Relaxed structures: Imma Zn2SnO4(010) [spinel (110)] on F-43m CdS(110)

1 cell of Zn2SnO4(010) on 2 of CdS(110), with [100] along [001]; the film is strained by −2.1% and −4.3% in the plane and +2.8% along its normal. The learned potential PET-MAD placed the film on the substrate, for up to three pairs of terminations. DFT then relaxed up to 6 Å on each side of the interface, with the rest of the substrate held and the rest of the film rigid, and the same atoms of each slab alone.

The strained slab of Imma Zn2SnO4(010) [spinel (110)] alone (64 O, 16 Sn and 32 Zn atoms), relaxed in r2SCAN+rVV10:
112
Lattice="0 5.862 0 -8.2902 0 0 0 0 38.4" pbc="T T F"
O -8.24 1.225 7.157
O -4.422 1.225 7.193
O -7.99 4.156 7.157
O -3.518 4.156 7.193
Sn -6.355 1.225 7.382
Sn -1.585 4.156 7.382
Zn -3.97 2.69 8.623
Zn -3.969 5.622 8.622
O -6.07 2.598 8.9
O -1.869 2.782 8.9
O -1.869 5.529 8.9
O -6.07 5.713 8.9
Zn -0.707 1.225 8.969
Zn -7.232 4.155 8.968
O -3.975 1.224 10.242
O -3.964 4.156 10.242
Sn -5.956 1.224 10.483
Sn -1.983 4.156 10.482
O -7.98 1.225 10.612
O -8.248 4.156 10.612
Zn -3.106 1.225 12.026
Zn -4.832 4.156 12.026
O -6.006 2.581 12.06
Zn -8.114 2.691 12.053
O -1.932 2.8 12.06
O -1.932 5.512 12.06
Zn -8.114 5.621 12.054
O -6.007 5.73 12.06
O -8.05 1.227 13.534
O -8.178 4.155 13.535
Sn -6.042 1.224 13.651
Sn -1.897 4.156 13.651
O -4.034 1.225 13.766
O -3.904 4.158 13.767
Zn -0.707 1.22 15.253
O -6.048 2.577 15.253
Zn -3.97 2.691 15.253
O -1.891 2.803 15.253
Zn -7.232 4.161 15.254
O -1.89 5.51 15.253
Zn -3.969 5.623 15.254
O -6.05 5.732 15.254
O -4.033 1.224 16.741
O -3.905 4.158 16.74
Sn -6.042 1.225 16.856
Sn -1.897 4.155 16.857
O -8.049 1.227 16.972
O -8.179 4.156 16.971
Zn -3.087 1.23 18.459
O -6.035 2.579 18.458
Zn -8.114 2.692 18.459
O -1.904 2.801 18.459
Zn -4.852 4.151 18.459
O -1.903 5.508 18.458
Zn -8.115 5.622 18.458
O -6.036 5.734 18.458
O -8.05 1.227 19.945
O -8.178 4.155 19.946
Sn -6.042 1.224 20.062
Sn -1.897 4.156 20.061
O -4.034 1.225 20.177
O -3.904 4.158 20.177
Zn -0.707 1.22 21.664
O -6.048 2.577 21.663
Zn -3.97 2.691 21.663
O -1.891 2.803 21.664
Zn -7.232 4.161 21.664
O -1.89 5.51 21.664
Zn -3.969 5.623 21.664
O -6.05 5.732 21.664
O -3.905 4.158 23.15
O -4.033 1.224 23.151
Sn -6.042 1.225 23.266
Sn -1.897 4.155 23.267
O -8.049 1.227 23.382
O -8.179 4.156 23.382
Zn -3.087 1.23 24.869
O -6.035 2.579 24.869
Zn -8.114 2.692 24.87
O -1.904 2.801 24.869
Zn -4.852 4.151 24.869
O -1.903 5.508 24.868
Zn -8.115 5.622 24.868
O -6.036 5.734 24.869
O -8.05 1.227 26.355
O -8.178 4.155 26.356
Sn -6.042 1.224 26.472
Sn -1.897 4.156 26.471
O -4.031 1.226 26.564
O -3.908 4.154 26.564
Zn -0.755 1.225 28.01
Zn -3.97 2.69 28.026
Zn -7.184 4.154 28.01
Zn -3.969 5.622 28.025
O -6.021 2.567 28.077
O -1.919 2.811 28.076
O -1.918 5.499 28.076
O -6.022 5.742 28.076
O -4.032 1.223 29.537
O -3.907 4.155 29.537
O -8.059 1.223 29.676
Sn -6.031 1.223 29.748
O -8.171 4.154 29.676
Sn -1.908 4.155 29.749
Zn -2.659 1.224 30.814
Zn -5.281 4.152 30.814
Zn -8.115 2.69 31.067
Zn -8.114 5.62 31.067
O -6.221 2.603 31.244
O -1.72 2.774 31.244
O -1.72 5.537 31.243
O -6.219 5.704 31.243

The interface (22 Cd, 64 O, 22 S, 16 Sn and 32 Zn atoms), relaxed in r2SCAN+rVV10:
156
Lattice="0 5.862 0 -8.2902 0 0 0 0 60.48" pbc="T T F"
S -6.21 1.59 6.772
S -2.065 1.59 6.772
Cd -8.283 0.443 7.421
Cd -4.138 0.443 7.421
Cd -6.213 2.965 8.869
Cd -2.067 2.965 8.869
S -8.285 4.418 9.038
S -4.14 4.418 9.038
S -6.214 1.511 11.009
S -2.069 1.511 11.009
Cd -8.287 0.048 11.103
Cd -4.142 0.048 11.103
Cd -6.218 2.931 13.114
Cd -2.072 2.931 13.114
S -4.145 4.396 13.114
S 0 4.396 13.114
Cd -4.145 0 15.186
Cd 0 0 15.186
S -6.218 1.466 15.186
S -2.072 1.466 15.186
Cd -6.218 2.931 17.259
Cd -2.072 2.931 17.259
S -4.145 4.396 17.259
S 0 4.396 17.259
Cd -4.145 0 19.331
Cd 0 0 19.331
S -6.218 1.466 19.331
S -2.072 1.466 19.331
Cd -6.218 2.931 21.404
Cd -2.072 2.931 21.404
S -4.145 4.396 21.404
S 0 4.396 21.404
Cd -8.287 0.065 23.437
S -2.111 1.446 23.448
S -6.184 1.459 23.464
Cd -4.152 5.795 23.511
S -0.024 4.317 25.401
Cd -2.128 2.926 25.499
Cd -6.204 2.955 25.516
S -4.149 4.433 25.655
Cd -4.118 0.44 27.445
S -6.317 1.483 27.539
S -1.863 1.457 27.53
Cd -8.17 5.624 27.464
O -3.906 2.878 29.618
Zn -1.935 2.899 29.619
O -0.014 3.161 29.606
O -8.274 0.026 29.671
O -3.922 0.079 29.665
Zn -7.153 1.653 29.746
Zn -1.944 0.101 29.823
Zn -4.835 4.376 30.158
Sn -4.064 1.545 31.142
Sn -8.204 4.444 31.142
O -1.942 4.438 31.111
O -2.042 1.545 31.166
O -6.06 1.546 31.322
O -6.209 4.468 31.395
Zn -6.151 0.087 32.832
O -4.065 0.188 32.778
Zn -1.06 1.531 32.847
O -4.066 2.885 32.794
O -8.204 3.116 32.802
Zn -2.888 4.464 32.83
O -8.213 5.798 32.786
Zn -6.142 2.99 32.855
O -6.066 1.529 34.295
O -6.204 4.471 34.299
Sn -4.054 1.529 34.389
Sn -8.213 4.464 34.394
O -2.052 1.53 34.525
O -1.928 4.464 34.521
Zn -1.991 0.068 35.998
O -4.071 0.176 35.997
Zn -7.019 1.527 35.997
O -4.069 2.884 35.997
Zn -1.992 2.998 35.997
O -8.203 3.11 35.997
Zn -5.253 4.468 35.997
O -8.202 5.817 35.997
O -2.055 1.531 37.484
O -1.926 4.465 37.483
Sn -4.063 1.532 37.6
Sn -8.209 4.462 37.6
O -6.071 1.534 37.716
O -6.201 4.463 37.715
Zn -6.137 0.067 39.202
O -4.058 0.179 39.202
Zn -1.108 1.537 39.203
O -4.057 2.886 39.202
Zn -6.136 2.999 39.203
O -8.216 3.107 39.203
Zn -2.874 4.458 39.202
O -8.214 5.815 39.202
O -6.071 1.534 40.689
O -6.2 4.462 40.689
Sn -4.064 1.531 40.806
Sn -8.209 4.463 40.805
O -2.055 1.532 40.92
O -1.926 4.465 40.921
Zn -1.991 0.068 42.408
O -4.071 0.176 42.408
Zn -7.019 1.527 42.407
O -4.069 2.884 42.407
Zn -1.992 2.998 42.407
O -8.203 3.11 42.407
Zn -5.253 4.468 42.408
O -8.202 5.817 42.407
O -2.055 1.531 43.895
O -1.926 4.465 43.894
Sn -4.063 1.532 44.01
Sn -8.209 4.462 44.011
O -6.071 1.534 44.126
O -6.201 4.463 44.126
Zn -6.137 0.067 45.612
O -4.058 0.179 45.613
Zn -1.108 1.537 45.613
O -4.057 2.886 45.613
Zn -6.136 2.999 45.613
O -8.216 3.107 45.613
Zn -2.874 4.458 45.613
O -8.214 5.815 45.612
O -6.071 1.534 47.099
O -6.2 4.462 47.1
Sn -4.064 1.531 47.216
Sn -8.209 4.463 47.215
O -2.055 1.532 47.331
O -1.926 4.465 47.331
Zn -1.991 0.068 48.814
O -4.098 0.175 48.804
Zn -6.995 1.532 48.843
O -4.098 2.888 48.804
Zn -1.991 2.997 48.813
O -8.176 3.105 48.803
Zn -5.277 4.462 48.844
O -8.175 5.819 48.803
O -2.121 1.53 50.257
O -1.86 4.462 50.254
Sn -4.146 1.531 50.387
Sn -8.127 4.462 50.387
O -6.129 1.532 50.618
O -6.144 4.462 50.619
Zn -1.111 1.531 51.909
Zn -2.87 4.462 51.907
O -4.042 0.15 51.965
O -4.04 2.91 51.964
O -8.231 3.082 51.964
O -8.232 5.842 51.964
Zn -6.138 0.067 52.239
Zn -6.135 3 52.242
Sn -3.757 1.53 53.484
Sn -0.227 4.461 53.484
O -5.691 1.533 53.659
O -1.87 1.533 53.711
O -6.582 4.463 53.659
O -2.112 4.466 53.709

The strained slab of Imma Zn2SnO4(010) [spinel (110)] alone (64 O, 16 Sn and 32 Zn atoms), relaxed in r2SCAN+rVV10:
112
Lattice="0 5.862 0 -8.2902 0 0 0 0 38.4" pbc="T T F"
O -3.883 0.149 7.158
O -3.883 2.909 7.157
O -0.098 3.08 7.158
O -0.098 5.84 7.157
Zn -1.99 0.064 7.344
Zn -1.99 2.995 7.344
Zn -7.45 1.529 7.587
Zn -4.821 4.46 7.587
Sn -4.076 1.529 8.648
Sn -8.195 4.46 8.648
O -2.048 1.529 8.734
O -1.933 4.46 8.734
O -6.071 1.53 8.859
O -6.2 4.46 8.859
O -4.084 0.186 10.319
O -4.084 2.873 10.318
O -8.186 3.117 10.319
O -8.186 5.804 10.318
Zn -6.135 0.064 10.372
Zn -1.056 1.529 10.402
Zn -6.135 2.995 10.373
Zn -2.924 4.461 10.402
O -6.071 1.53 11.829
O -6.2 4.461 11.829
Sn -4.061 1.53 11.92
Sn -8.21 4.461 11.921
O -2.057 1.53 12.063
O -1.923 4.462 12.063
Zn -1.99 0.066 13.532
O -4.07 0.175 13.531
Zn -7.018 1.526 13.531
O -4.068 2.883 13.53
Zn -1.99 2.997 13.53
O -8.202 3.109 13.531
Zn -5.252 4.467 13.531
O -8.201 5.815 13.531
O -2.054 1.53 15.018
O -1.925 4.463 15.017
Sn -4.062 1.53 15.133
Sn -8.208 4.461 15.134
O -6.07 1.533 15.249
O -6.199 4.461 15.249
Zn -6.136 0.066 16.735
O -4.057 0.178 16.736
Zn -1.107 1.536 16.736
O -4.056 2.884 16.736
Zn -6.135 2.997 16.737
O -8.215 3.106 16.736
Zn -2.873 4.457 16.736
O -8.213 5.814 16.736
O -6.07 1.532 18.222
O -6.199 4.461 18.223
Sn -4.063 1.53 18.339
Sn -8.207 4.461 18.338
O -2.054 1.53 18.454
O -1.925 4.464 18.454
Zn -1.99 0.066 19.942
O -4.07 0.175 19.941
Zn -7.018 1.526 19.941
O -4.068 2.883 19.941
Zn -1.99 2.997 19.941
O -8.202 3.109 19.941
Zn -5.252 4.467 19.942
O -8.201 5.815 19.941
O -2.054 1.53 21.428
O -1.925 4.463 21.427
Sn -4.062 1.53 21.544
Sn -8.208 4.461 21.544
O -6.07 1.533 21.66
O -6.199 4.461 21.659
Zn -6.136 0.066 23.146
O -4.057 0.178 23.146
Zn -1.107 1.536 23.147
O -4.056 2.884 23.146
Zn -6.135 2.997 23.147
O -8.215 3.106 23.147
Zn -2.873 4.457 23.146
O -8.213 5.814 23.146
O -6.07 1.532 24.633
O -6.199 4.461 24.634
Sn -4.063 1.53 24.75
Sn -8.207 4.461 24.749
O -2.054 1.53 24.865
O -1.925 4.464 24.865
Zn -1.99 0.066 26.348
O -4.097 0.174 26.338
O -4.097 2.886 26.338
Zn -1.99 2.996 26.347
O -8.175 3.104 26.337
O -8.174 5.818 26.337
Zn -6.994 1.531 26.377
Zn -5.276 4.461 26.377
O -2.12 1.529 27.79
O -1.859 4.46 27.788
Sn -4.144 1.53 27.92
Sn -8.126 4.461 27.921
O -6.128 1.531 28.152
O -6.142 4.461 28.152
Zn -1.11 1.53 29.443
Zn -2.869 4.461 29.441
O -4.041 0.149 29.499
O -4.039 2.909 29.498
O -8.23 3.081 29.498
O -8.231 5.84 29.498
Zn -6.137 0.066 29.773
Zn -6.133 2.998 29.775
Sn -3.756 1.528 31.017
Sn -0.226 4.46 31.017
O -5.69 1.532 31.193
O -1.869 1.532 31.244
O -6.581 4.462 31.193
O -2.111 4.464 31.242
